Relaxed crystal structures

CsSnSe2S (P-1), relaxed in r2SCAN+rVV10:
{"group": "P-1", "cell": {"a": 6.968, "b": 7.994, "c": 6.858, "alpha": 93.1, "beta": 108.44, "gamma": 115.48}, "sites": [["Cs", "2i", 0.2463, 0.3858, 0.1753], ["Sn", "2i", 0.2204, 0.9304, 0.5158], ["Se", "2i", 0.1838, 0.6142, 0.6271], ["Se", "2i", 0.3378, 0.9473, 0.1994], ["S", "2i", 0.215, 0.2056, 0.6778]]}

CsSnCl3 (Pnma), relaxed in r2SCAN+rVV10:
{"group": "Pnma", "cell": {"a": 7.785, "b": 11.071, "c": 7.735}, "sites": [["Cs", "4c", 0.4651, 0.25, 0.0074], ["Sn", "4a", 0, 0, 0], ["Cl", "4c", 0.0011, 0.25, -0.0471], ["Cl", "8d", 0.213, 0.0245, 0.2874]]}

Cs2CaSnBr6 (P21/c), relaxed in r2SCAN+rVV10:
{"group": "P2_1/c", "cell": {"a": 11.496, "b": 8.021, "c": 8.036, "beta": 90.9}, "sites": [["Cs", "4e", 0.2566, 0.0066, 0.4663], ["Sn", "2a", 0, 0, 0], ["Ca", "2b", 0.5, 0, 0], ["Br", "4e", 0.2541, -0.0466, -0.0014], ["Br", "4e", 0.0238, 0.3009, 0.1997], ["Br", "4e", 0.4774, 0.2742, 0.2253]]}

Cs2SnGeBr6 (R3), relaxed in r2SCAN+rVV10:
{"group": "R3", "cell": {"a": 7.988, "c": 19.633}, "sites": [["Cs", "3a", 0, 0, 0.257], ["Cs", "3a", 0, 0, 0.7571], ["Sn", "3a", 0, 0, 0.011], ["Ge", "3a", 0, 0, 0.5129], ["Br", "9b", 0.1779, -0.1554, 0.0895], ["Br", "9b", -0.1853, 0.164, -0.0808]]}

Cs2CaSnI6 (P21/c), relaxed in r2SCAN+rVV10:
{"group": "P2_1/c", "cell": {"a": 12.279, "b": 8.412, "c": 8.741, "beta": 90.32}, "sites": [["Cs", "4e", 0.2505, 0.024, 0.4326], ["Sn", "2a", 0, 0, 0], ["Ca", "2b", 0.5, 0, 0], ["I", "4e", 0.2519, -0.0684, -0.001], ["I", "4e", 0.0327, 0.3043, 0.1995], ["I", "4e", 0.468, 0.3011, 0.2016]]}

Cs3CaSn2Br9 (Ima2), relaxed in r2SCAN+rVV10:
{"group": "Ima2", "cell": {"a": 34.615, "b": 8.054, "c": 8.043}, "sites": [["Cs", "8c", 0.0792, -0.0002, 0.478], ["Cs", "4b", 0.25, -0.0117, 0.546], ["Ca", "4a", 0, 0, -0.0111], ["Sn", "8c", 0.1661, 0.0022, 0.0056], ["Br", "8c", 0.006, 0.2524, 0.2369], ["Br", "8c", 0.0816, -0.0394, -0.0029], ["Br", "8c", 0.1581, 0.2994, 0.2013], ["Br", "8c", 0.172, -0.3022, -0.1968], ["Br", "4b", 0.25, 0.0425, 0.0088]]}

Cs3CaSn2Br9 (P-3c1), relaxed in r2SCAN+rVV10:
{"group": "P-3c1", "cell": {"a": 8.194, "c": 19.4}, "sites": [["Cs", "2a", 0, 0, 0.25], ["Cs", "4d", "1/3", "2/3", 0.4175], ["Ca", "2b", 0, 0, 0], ["Sn", "4d", "1/3", "2/3", 0.1657], ["Br", "12g", 0.2167, -0.1096, 0.0826], ["Br", "6f", 0.5489, 0, 0.25]]}

Cs3CaSn2Br9 (Pnma), relaxed in r2SCAN+rVV10:
{"group": "Pnma", "cell": {"a": 9.666, "b": 13.4, "c": 16.544}, "sites": [["Cs", "4c", 0.4149, 0.25, 0.6743], ["Cs", "8d", 0.4084, 0.5877, 0.6697], ["Ca", "4c", 0.161, 0.25, 0.4404], ["Sn", "8d", 0.1622, 0.5783, 0.4376], ["Br", "4c", 0.1639, 0.25, -0.0052], ["Br", "8d", 0.1676, 0.585, 0.0002], ["Br", "4c", 0.3023, 0.25, 0.2928], ["Br", "8d", 0.2991, 0.5809, 0.291], ["Br", "4c", 0.0414, 0.25, 0.6061], ["Br", "8d", 0.0221, 0.5916, 0.6151]]}

CsSnBr3 (Pnma), relaxed in r2SCAN+rVV10:
{"group": "Pnma", "cell": {"a": 9.47, "b": 4.416, "c": 17.036}, "sites": [["Cs", "4c", 0.4171, 0.25, 0.6593], ["Sn", "4c", 0.1254, 0.25, 0.4316], ["Br", "4c", 0.1886, 0.25, -0.0055], ["Br", "4c", 0.2811, 0.25, 0.3003], ["Br", "4c", 0.0392, 0.25, 0.6404]]}
